Relaxed structures from a DFT study of the Σ3 (11-1)/(-1-15)[1-10] asymmetric tilt grain boundary in bcc Ta

They can include metastable forms and reference structures, such as a clean host or a free molecule. Learned potentials proposed many of the starting structures, and made any amorphous part.

One form of the boundary (Ta87), relaxed in r2SCAN:
87
Lattice="4.6737 0 0 2.3369 12.1427 -0.013 0 -5.2133 27.7727" pbc="T T T"
Ta 1.168 6.071 0
Ta 3.505 10.126 0.02
Ta 1.168 3.374 0.916
Ta 3.505 7.434 0.966
Ta 5.842 11.456 0.974
Ta 1.168 0.667 1.89
Ta 3.505 4.735 1.886
Ta 5.842 8.763 1.966
Ta 3.505 2.023 2.826
Ta 5.842 6.069 2.868
Ta 3.505 10.109 2.902
Ta 1.168 3.355 3.72
Ta 3.505 -0.688 3.84
Ta 3.505 7.419 3.855
Ta 1.168 0.635 4.707
Ta 3.505 4.7 4.755
Ta 5.842 8.756 4.829
Ta 3.505 1.996 5.68
Ta 5.842 6.114 5.705
Ta 3.505 10.023 5.787
Ta 1.168 3.593 6.466
Ta 3.505 -0.659 6.708
Ta 3.505 7.191 6.828
Ta 1.168 1.207 7.446
Ta 5.842 8.808 7.675
Ta 3.505 4.129 7.875
Ta 1.168 -1.23 8.45
Ta 5.842 6.128 8.587
Ta 3.505 1.223 8.972
Ta 3.505 8.359 9.364
Ta 1.168 3.468 9.532
Ta 3.505 -1.497 9.961
Ta 3.505 5.715 10.198
Ta 1.168 0.787 10.544
Ta 5.842 7.95 10.875
Ta 3.505 3.036 11.132
Ta 1.168 -1.941 11.536
Ta 5.842 5.261 11.77
Ta 3.505 0.33 12.14
Ta 3.505 7.479 12.463
Ta 1.168 2.594 12.742
Ta 3.505 -2.41 13.106
Ta 3.505 4.782 13.401
Ta 1.168 -0.101 13.718
Ta 5.842 7.001 14.049
Ta 3.505 2.117 14.367
Ta 3.505 9.309 14.661
Ta 5.842 4.305 15.025
Ta 3.505 -0.579 15.304
Ta 3.505 6.57 15.627
Ta 1.168 1.639 15.997
Ta 5.842 8.841 16.231
Ta 3.505 3.864 16.635
Ta 1.168 -1.051 16.892
Ta 5.842 6.113 17.223
Ta 3.505 1.184 17.569
Ta 3.505 8.397 17.806
Ta 5.842 3.432 18.235
Ta 3.505 -1.459 18.403
Ta 3.505 5.677 18.795
Ta 1.168 0.772 19.18
Ta 5.842 8.13 19.317
Ta 3.505 2.771 19.892
Ta 1.168 -1.909 20.092
Ta 5.842 5.692 20.321
Ta 3.505 -0.292 20.939
Ta 3.505 7.559 21.059
Ta 5.842 3.306 21.301
Ta 3.505 -3.123 21.98
Ta 1.168 0.785 22.062
Ta 3.505 4.904 22.087
Ta 1.168 -1.856 22.938
Ta 3.505 2.199 23.012
Ta 5.842 6.265 23.06
Ta 3.505 -0.52 23.912
Ta 3.505 7.588 23.927
Ta 5.842 3.544 24.048
Ta 3.505 -3.209 24.865
Ta 1.168 0.83 24.899
Ta 3.505 4.876 24.941
Ta 1.168 -1.863 25.801
Ta 3.505 2.165 25.881
Ta 5.842 6.233 25.877
Ta 1.168 -4.556 26.793
Ta 3.505 -0.534 26.801
Ta 5.842 3.525 26.851
Ta 3.505 -3.226 27.747

One form of the boundary (Ta168), relaxed in r2SCAN:
168
Lattice="9.3474 0 0.0008 -2.3369 12.1427 0.0109 -0.0014 5.2033 26.8861" pbc="T T T"
Ta 8.189 2.055 0.003
Ta 1.174 6.048 0.043
Ta 5.838 3.412 0.912
Ta 1.169 3.367 1.003
Ta -1.171 7.416 0.953
Ta 3.508 7.423 0.964
Ta 1.154 11.467 0.962
Ta 5.858 11.469 0.958
Ta 1.164 0.67 1.921
Ta 5.84 0.704 1.858
Ta 3.492 4.738 1.885
Ta 8.188 4.737 1.892
Ta 1.161 8.752 1.949
Ta 5.851 8.785 1.902
Ta 3.476 2.039 2.816
Ta 8.201 2.042 2.827
Ta 5.842 6.105 2.833
Ta 1.168 6.036 2.936
Ta -1.168 10.11 2.873
Ta 3.501 10.122 2.867
Ta 5.838 3.389 3.732
Ta -1.147 7.431 3.838
Ta 1.162 11.459 3.784
Ta 5.844 11.463 3.788
Ta 3.484 7.434 3.86
Ta 1.167 3.326 3.978
Ta 3.499 12.808 4.62
Ta 3.547 4.774 4.735
Ta 8.139 4.773 4.729
Ta 1.176 8.732 4.786
Ta 5.832 8.773 4.758
Ta -1.173 12.702 4.876
Ta 3.515 2.137 5.619
Ta 8.162 2.125 5.624
Ta 5.832 6.147 5.679
Ta 3.495 10.113 5.686
Ta 1.185 5.889 5.814
Ta -1.164 9.953 5.827
Ta 5.84 3.633 6.571
Ta 5.889 11.649 6.608
Ta 1.117 11.671 6.602
Ta 3.473 7.327 6.741
Ta -1.132 7.205 6.791
Ta 1.163 2.153 7.21
Ta 3.507 13.324 7.33
Ta 1.14 9.041 7.577
Ta 5.868 8.995 7.579
Ta 8.296 4.407 7.716
Ta 3.389 4.467 7.693
Ta -1.169 11.458 8.231
Ta 3.508 10.986 8.34
Ta 5.85 6.318 8.489
Ta 1.154 6.45 8.576
Ta 1.129 13.747 8.757
Ta 5.884 13.713 8.767
Ta -1.169 8.721 9.189
Ta 3.515 8.543 9.269
Ta 5.844 3.69 9.427
Ta 1.166 3.807 9.476
Ta 5.905 10.942 9.792
Ta 1.112 10.973 9.799
Ta 3.524 5.967 10.111
Ta 8.159 6 10.095
Ta -1.165 13.24 10.369
Ta 3.506 13.191 10.399
Ta 5.884 8.223 10.754
Ta 1.134 8.255 10.779
Ta 3.511 3.321 11.023
Ta 8.172 3.31 11.028
Ta -1.167 10.506 11.378
Ta 3.51 10.503 11.391
Ta 1.156 5.547 11.69
Ta 5.851 5.532 11.683
Ta 1.169 12.782 11.989
Ta 5.847 12.765 11.989
Ta 3.515 7.772 12.348
Ta 8.173 7.761 12.343
Ta 5.844 2.849 12.622
Ta 1.168 2.854 12.63
Ta 1.166 10.057 12.961
Ta 5.85 10.053 12.964
Ta 8.176 5.048 13.29
Ta 3.506 5.064 13.295
Ta -1.165 12.322 13.591
Ta 3.505 12.307 13.586
Ta 1.162 7.317 13.917
Ta 5.845 7.313 13.921
Ta 1.168 14.522 14.259
Ta 5.844 14.517 14.251
Ta -1.162 9.609 14.538
Ta 3.496 9.598 14.533
Ta 1.164 4.605 14.892
Ta 5.842 4.588 14.892
Ta 1.16 11.839 15.199
Ta 5.855 11.824 15.191
Ta 3.502 6.868 15.49
Ta 8.178 6.864 15.504
Ta 3.5 14.049 15.858
Ta -1.161 14.06 15.854
Ta 1.127 9.147 16.127
Ta 5.878 9.116 16.102
Ta 8.176 4.131 16.512
Ta 3.505 4.179 16.482
Ta -1.147 11.371 16.786
Ta 3.488 11.403 16.77
Ta 1.106 6.428 17.09
Ta 5.9 6.398 17.082
Ta 5.845 13.564 17.405
Ta 1.167 13.68 17.455
Ta 3.497 8.828 17.613
Ta 8.18 8.649 17.692
Ta 5.882 3.624 18.124
Ta 1.127 3.657 18.114
Ta 5.857 10.921 18.305
Ta 1.161 11.052 18.392
Ta 3.503 6.384 18.541
Ta 8.18 5.913 18.651
Ta 3.622 12.903 19.188
Ta -1.285 12.963 19.166
Ta 5.872 8.329 19.304
Ta 1.143 8.376 19.302
Ta 3.504 4.046 19.551
Ta 5.848 15.218 19.672
Ta 3.538 10.044 20.14
Ta -1.204 10.166 20.09
Ta 1.122 5.721 20.273
Ta 5.895 5.699 20.28
Ta 1.172 13.737 20.311
Ta 8.176 7.418 21.054
Ta 5.826 11.482 21.068
Ta 3.516 7.258 21.195
Ta 1.179 11.223 21.203
Ta -1.151 15.245 21.257
Ta 3.496 15.233 21.263
Ta 8.184 4.668 22.005
Ta 1.18 8.597 22.123
Ta 5.836 8.639 22.095
Ta 3.464 12.597 22.146
Ta -1.128 12.598 22.153
Ta 3.513 4.563 22.261
Ta 5.845 14.045 22.903
Ta 3.528 9.936 23.022
Ta 8.158 9.939 23.043
Ta 1.168 5.907 23.093
Ta 5.85 5.911 23.097
Ta 1.174 13.981 23.15
Ta 5.843 11.334 23.945
Ta 3.51 7.248 24.014
Ta 8.179 7.261 24.008
Ta 1.169 11.265 24.049
Ta -1.19 15.328 24.054
Ta 3.535 15.331 24.066
Ta 5.851 8.618 24.932
Ta 1.16 8.585 24.979
Ta -1.177 12.633 24.989
Ta 3.519 12.633 24.996
Ta 1.171 16.666 25.023
Ta 5.847 16.7 24.96
Ta 1.153 5.901 25.923
Ta 5.858 5.903 25.919
Ta 3.503 9.948 25.917
Ta 8.183 9.954 25.929
Ta 5.843 14.004 25.878
Ta 1.173 13.958 25.97
Ta 5.837 11.323 26.838
Ta 3.498 7.257 26.876
Ta -1.177 15.315 26.878
Ta 3.512 15.317 26.892

The cleaved cell (Ta15, net moment 2.7 μB), relaxed in r2SCAN:
15
Lattice="4.6737 0 0 2.3369 4.0476 0 0 0 27.3103" pbc="T T F"
Ta 2.335 1.352 7.269
Ta 4.672 2.702 8.018
Ta 4.672 0.003 8.794
Ta 2.335 1.352 9.894
Ta 4.672 2.702 10.803
Ta 4.672 0.003 11.721
Ta 2.335 1.352 12.729
Ta 4.672 2.702 13.655
Ta 4.672 0.003 14.581
Ta 2.335 1.352 15.589
Ta 4.672 2.702 16.507
Ta 4.672 0.003 17.417
Ta 2.335 1.352 18.516
Ta 4.672 2.702 19.292
Ta 4.672 0.003 20.041
